Relaxed crystal structures

RbHg5Cl11 (C2/m), relaxed in r2SCAN+D3:
{"group": "C2/m", "cell": {"a": 11.639, "b": 14.013, "c": 6.523, "beta": 118.5}, "sites": [["Rb", "2a", 0, 0, 0], ["Hg", "2b", 0, 0.5, 0], ["Hg", "8j", 0.1853, 0.17, 0.6863], ["Cl", "2c", 0, 0, 0.5], ["Cl", "4i", 0.3498, 0, 0.6061], ["Cl", "8j", 0.0772, 0.2218, 0.2981], ["Cl", "8j", 0.2069, 0.3763, 0.9234]]}

RbScCl3 (P63/mmc), relaxed in r2SCAN+D3:
{"group": "P6_3/mmc", "cell": {"a": 7.214, "c": 5.851}, "sites": [["Rb", "2c", "1/3", "2/3", 0.25], ["Sc", "2a", 0, 0, 0], ["Cl", "6h", 0.8307, 0.6614, 0.25]]}

RbAuCl3 (I4/mmm), relaxed in r2SCAN+D3:
{"group": "I4/mmm", "cell": {"a": 7.272, "c": 10.694}, "sites": [["Rb", "4d", 0, 0.5, 0.25], ["Au", "2a", 0, 0, 0], ["Au", "2b", 0, 0, 0.5], ["Cl", "8h", 0.2281, 0.2281, 0], ["Cl", "4e", 0, 0, 0.2833]]}

Rb2SbCl6 (P4/mmm), relaxed in r2SCAN+D3:
{"group": "P4/mmm", "cell": {"a": 7.147, "c": 10.055}, "sites": [["Rb", "4i", 0, 0.5, 0.2422], ["Sb", "1a", 0, 0, 0], ["Sb", "1d", 0.5, 0.5, 0.5], ["Cl", "2g", 0, 0, 0.2539], ["Cl", "2h", 0.5, 0.5, 0.254], ["Cl", "4j", 0.2522, 0.2522, 0], ["Cl", "4k", 0.2549, 0.2549, 0.5]]}

CsRbAu2Cl6 (I-4m2), relaxed in r2SCAN+D3:
{"group": "I-4m2", "cell": {"a": 7.325, "c": 10.774}, "sites": [["Rb", "2c", 0, 0.5, 0.25], ["Cs", "2d", 0, 0.5, 0.75], ["Au", "2a", 0, 0, 0], ["Au", "2b", 0, 0, 0.5], ["Cl", "8g", 0.2263, 0.2263, 0], ["Cl", "4e", 0, 0, 0.2853]]}

Rb2CuAuCl6 (I4/mmm), relaxed in r2SCAN+D3:
{"group": "I4/mmm", "cell": {"a": 7.004, "c": 10.51}, "sites": [["Rb", "4d", 0, 0.5, 0.25], ["Au", "2a", 0, 0, 0], ["Cu", "2b", 0, 0, 0.5], ["Cl", "8h", 0.2382, 0.2382, 0], ["Cl", "4e", 0, 0, 0.2916]]}

RbAgCl3 (I4/mmm), relaxed in r2SCAN+D3:
{"group": "I4/mmm", "cell": {"a": 7.143, "c": 10.16}, "sites": [["Rb", "4d", 0, 0.5, 0.25], ["Ag", "2a", 0, 0, 0], ["Ag", "2b", 0, 0, 0.5], ["Cl", "8h", 0.246, 0.246, 0], ["Cl", "4e", 0, 0, 0.258]]}

Rb4CuAuCl8 (Cmmm), relaxed in r2SCAN+D3:
{"group": "Cmmm", "cell": {"a": 6.913, "b": 17.014, "c": 6.836}, "sites": [["Au", "2a", 0, 0, 0], ["Cu", "2c", 0.5, 0, 0.5], ["Cl", "8o", 0.2409, 0, 0.2462], ["Cl", "4i", 0, 0.1777, 0], ["Cl", "4j", 0, 0.3647, 0.5], ["Rb", "4i", 0, 0.3605, 0], ["Rb", "4j", 0, 0.1471, 0.5]]}
